Relaxed structures: Im-3m Li(110) on P6/mmm ZrB2(11-20)

16 cells of Li(110) on 7 of ZrB2(11-20), with [1-13] along [2-201]; the film is strained by +0.5% and −0.8% in the plane and +0.3% along its normal. The learned potential PET-MAD placed the film on the substrate, for up to three pairs of terminations. DFT then relaxed up to 6 Å on each side of the interface, with the rest of the substrate held and the rest of the film rigid, and the same atoms of each slab alone.

The interface (B112Li80Zr56), relaxed in r2SCAN+rVV10:
248
Lattice="3.5471 10.9624 0 -10.6414 5.4812 0 0 0 35.84" pbc="T T F"
Zr -3.547 2.74 6.606
Zr 0 2.74 6.606
Zr -7.094 8.221 6.606
Zr -3.547 8.221 6.606
Zr 0 8.221 6.606
Zr -7.094 13.703 6.606
Zr -3.547 13.703 6.606
B -8.867 4.626 6.739
B -5.32 4.626 6.739
B -1.773 4.626 6.739
B -8.869 6.335 6.74
B -5.322 6.335 6.74
B -1.774 6.335 6.74
B 1.773 6.335 6.74
B -8.867 10.107 6.739
B -5.32 10.107 6.739
B -1.773 10.107 6.739
B 1.774 10.107 6.739
B -5.322 11.817 6.74
B -1.774 11.817 6.74
B 1.773 11.817 6.74
B -1.773 1.835 8.203
B -5.319 3.645 8.204
B -1.772 3.645 8.204
Zr -10.64 5.481 8.218
Zr -7.093 5.481 8.218
Zr -3.546 5.481 8.218
Zr 0.001 5.481 8.218
B -8.868 7.316 8.203
B -5.32 7.316 8.203
B -1.773 7.316 8.203
B 1.774 7.316 8.203
B -8.866 9.126 8.204
B -5.319 9.126 8.204
B -1.772 9.126 8.204
B 1.775 9.126 8.204
Zr -7.093 10.962 8.218
Zr -3.546 10.962 8.218
Zr 0.001 10.962 8.218
B -5.32 12.797 8.203
B -1.773 12.797 8.203
B -5.319 14.607 8.204
B -1.774 0.915 9.813
Zr -3.547 2.741 9.793
Zr 0 2.741 9.793
B -8.867 4.567 9.812
B -5.32 4.567 9.812
B -1.773 4.567 9.812
B -8.868 6.396 9.813
B -5.321 6.396 9.813
B -1.774 6.396 9.813
B 1.773 6.396 9.813
Zr -7.094 8.222 9.793
Zr -3.547 8.222 9.793
Zr 0 8.222 9.793
B -8.867 10.048 9.812
B -5.32 10.048 9.812
B -1.773 10.048 9.812
B 1.774 10.048 9.812
B -5.321 11.878 9.813
B -1.774 11.878 9.813
Zr -7.094 13.703 9.793
Zr -3.547 13.703 9.793
Zr 0 0 11.384
B -1.774 1.827 11.384
B -5.321 3.654 11.384
B -1.774 3.654 11.384
Zr -7.094 5.481 11.384
Zr -3.547 5.481 11.384
Zr 0 5.481 11.384
B -8.868 7.308 11.384
B -5.321 7.308 11.384
B -1.774 7.308 11.384
B 1.774 7.308 11.384
B -8.868 9.135 11.384
B -5.321 9.135 11.384
B -1.774 9.135 11.384
B 1.774 9.135 11.384
Zr -7.094 10.962 11.384
Zr -3.547 10.962 11.384
Zr 0 10.962 11.384
B -5.321 12.79 11.384
B -1.774 12.789 11.384
B -5.321 14.616 11.384
B -1.774 0.916 12.97
Zr -3.545 2.741 12.964
Zr 0.001 2.742 12.966
B -5.317 4.566 12.966
B -1.77 4.567 12.971
B -8.867 6.397 12.965
B -5.317 6.396 12.969
B -1.771 6.396 12.973
B 1.772 6.396 12.975
Zr -7.093 8.223 12.966
Zr -3.547 8.222 12.968
Zr 0 8.222 12.968
B -8.867 10.048 12.974
B -5.323 10.047 12.971
B -1.775 10.047 12.968
B 1.773 10.047 12.968
B -5.324 11.877 12.97
B -1.776 11.878 12.968
Zr -7.096 13.702 12.967
Zr -3.548 13.702 12.963
B -5.321 15.528 12.967
Zr 0 0.001 14.549
B -5.317 3.657 14.544
Zr -7.091 5.48 14.546
B -8.865 7.306 14.547
B -1.775 12.787 14.547
B -1.772 1.828 14.556
B -1.769 3.66 14.554
Zr -3.541 5.48 14.556
Zr 0.003 5.482 14.566
B -5.316 7.304 14.555
B -1.772 7.304 14.559
B 1.772 7.304 14.56
B -8.865 9.14 14.559
B -5.321 9.139 14.556
B -1.776 9.14 14.553
B 1.772 9.139 14.552
Zr -7.096 10.962 14.564
Zr -3.553 10.962 14.553
Zr -0.001 10.964 14.551
B -5.326 12.784 14.552
B -5.323 14.618 14.55
B -8.866 4.569 16.142
B -5.311 4.569 16.137
B -8.861 6.384 16.13
B -1.784 10.058 16.144
B 1.769 10.06 16.145
B -1.784 11.873 16.14
B -1.774 0.913 16.154
Zr -3.542 2.738 16.168
Zr 0.004 2.738 16.167
B -1.765 4.571 16.161
B -5.309 6.386 16.151
B -1.766 6.393 16.172
B 1.773 6.392 16.176
Zr -7.085 8.217 16.165
Zr -3.548 8.22 16.171
Zr -0.004 8.227 16.172
B -5.327 10.049 16.167
B -8.864 10.052 16.177
B -5.329 11.875 16.161
Zr -7.095 13.707 16.167
Zr -3.554 13.704 16.158
B -5.32 3.629 17.636
B -8.851 7.314 17.644
B -1.768 1.855 17.727
B -1.769 3.627 17.672
Zr -10.635 5.482 17.679
Zr -7.087 5.468 17.674
Zr -3.525 5.469 17.729
B -5.314 7.313 17.706
B -1.772 7.342 17.704
B 1.771 7.349 17.694
B -8.855 9.094 17.695
B -5.32 9.102 17.702
B -1.782 9.131 17.674
B 1.765 9.124 17.672
Zr -3.571 10.969 17.716
Zr -0.012 10.975 17.686
B -5.322 12.821 17.685
B -1.788 12.81 17.654
B -5.315 14.599 17.708
Zr 0 5.479 17.765
Zr -7.09 10.964 17.759
Li 0.169 2.546 18.998
Li -7.132 8.035 19.009
Li -3.479 8.227 19.01
Li -0.088 8.415 19.042
Li -7.142 13.879 18.991
Li -3.844 2.68 19.108
Li -3.348 13.795 19.056
Li -1.717 3.753 19.904
Li -8.844 5.026 19.987
Li -5.287 5.878 19.965
Li 1.739 6.886 19.991
Li -1.87 11.009 19.993
Li 1.771 11.416 19.968
Li -5.317 12.423 19.978
Li -8.821 9.722 20.07
Li -5.361 9.671 20.058
Li -1.731 6.511 20.207
Li -9.544 6.969 21.987
Li -2.083 13.388 21.954
Li -3.479 4.637 22.099
Li -2.088 9.03 22.062
Li 2.921 9.826 22.068
Li 0.091 4.899 22.161
Li -4.441 7.495 22.238
Li -7.255 11.851 22.204
Li -1.637 2.321 22.342
Li -6.811 5.458 22.3
Li 0.555 7.978 22.318
Li -7.106 8.78 22.303
Li -4.178 11.003 22.296
Li -0.034 11.169 22.289
Li -5.063 14.096 22.329
Li -1.041 0.832 24.674
Li -3.701 2.202 24.674
Li -6.362 3.572 24.674
Li -1.485 4.257 24.674
Li -9.022 4.943 24.674
Li -4.145 5.628 24.674
Li 0.733 6.313 24.674
Li -6.805 6.998 24.674
Li -1.928 7.683 24.674
Li -9.466 8.368 24.674
Li -4.588 9.053 24.674
Li 0.289 9.739 24.674
Li -7.249 10.424 24.674
Li -2.371 11.109 24.674
Li -5.032 12.479 24.674
Li -7.692 13.85 24.674
Li -1.264 2.547 27.095
Li -3.924 3.917 27.095
Li 0.953 4.602 27.095
Li -6.585 5.287 27.095
Li -1.707 5.973 27.095
Li -9.245 6.658 27.095
Li -4.368 7.343 27.095
Li 0.51 8.028 27.095
Li -7.028 8.713 27.095
Li -2.151 9.398 27.095
Li 2.727 10.083 27.095
Li -4.811 10.769 27.095
Li 0.066 11.454 27.095
Li -7.471 12.139 27.095
Li -2.594 12.824 27.095
Li -5.254 14.194 27.095
Li -1.048 0.834 29.462
Li -3.708 2.205 29.462
Li -6.369 3.575 29.462
Li -1.492 4.26 29.462
Li -9.029 4.945 29.462
Li -4.152 5.63 29.462
Li 0.725 6.315 29.462
Li -6.812 7.001 29.462
Li -1.935 7.686 29.462
Li -9.473 8.371 29.462
Li -4.595 9.056 29.462
Li 0.282 9.741 29.462
Li -7.256 10.426 29.462
Li -2.378 11.112 29.462
Li -5.039 12.482 29.462
Li -7.699 13.852 29.462

The strained slab of Im-3m Li(110) alone (Li80), relaxed in r2SCAN+rVV10:
80
Lattice="3.5471 10.9624 0 -10.6414 5.4812 0 0 0 23.04" pbc="T T F"
Li -0.988 0.827 6.735
Li -3.648 2.197 6.735
Li -6.309 3.567 6.735
Li -1.432 4.252 6.735
Li -8.969 4.938 6.735
Li -4.092 5.623 6.735
Li 0.785 6.308 6.735
Li -6.752 6.993 6.735
Li -1.875 7.678 6.735
Li -9.412 8.363 6.735
Li -4.535 9.049 6.735
Li 0.342 9.734 6.735
Li -7.196 10.419 6.735
Li -2.318 11.104 6.735
Li -4.979 12.474 6.735
Li -7.639 13.845 6.735
Li -1.203 2.539 9.1
Li -3.864 3.909 9.1
Li 1.014 4.595 9.1
Li -6.524 5.28 9.1
Li -1.647 5.965 9.1
Li -9.184 6.65 9.1
Li -4.307 7.335 9.1
Li 0.57 8.02 9.1
Li -6.967 8.706 9.1
Li -2.09 9.391 9.1
Li 2.787 10.076 9.1
Li -4.75 10.761 9.1
Li 0.127 11.446 9.1
Li -7.411 12.131 9.1
Li -2.533 12.816 9.1
Li -5.194 14.187 9.1
Li -0.98 0.823 11.517
Li -3.64 2.194 11.517
Li -6.301 3.564 11.517
Li -1.423 4.249 11.517
Li -8.961 4.934 11.517
Li -4.083 5.619 11.517
Li 0.794 6.304 11.517
Li -6.744 6.99 11.517
Li -1.867 7.675 11.517
Li -9.404 8.36 11.517
Li -4.527 9.045 11.517
Li 0.35 9.73 11.517
Li -7.187 10.415 11.517
Li -2.31 11.101 11.517
Li -4.97 12.471 11.517
Li -7.631 13.841 11.517
Li -1.203 2.538 13.938
Li -3.863 3.909 13.938
Li 1.014 4.594 13.938
Li -6.523 5.279 13.938
Li -1.646 5.964 13.938
Li -9.184 6.649 13.938
Li -4.306 7.334 13.938
Li 0.571 8.02 13.938
Li -6.967 8.705 13.938
Li -2.089 9.39 13.938
Li 2.788 10.075 13.938
Li -4.75 10.76 13.938
Li 0.128 11.445 13.938
Li -7.41 12.13 13.938
Li -2.533 12.816 13.938
Li -5.193 14.186 13.938
Li -0.987 0.826 16.305
Li -3.647 2.196 16.305
Li -6.308 3.567 16.305
Li -1.43 4.252 16.305
Li -8.968 4.937 16.305
Li -4.09 5.622 16.305
Li 0.787 6.307 16.305
Li -6.751 6.992 16.305
Li -1.874 7.677 16.305
Li -9.411 8.363 16.305
Li -4.534 9.048 16.305
Li 0.343 9.733 16.305
Li -7.194 10.418 16.305
Li -2.317 11.103 16.305
Li -4.977 12.473 16.305
Li -7.638 13.844 16.305
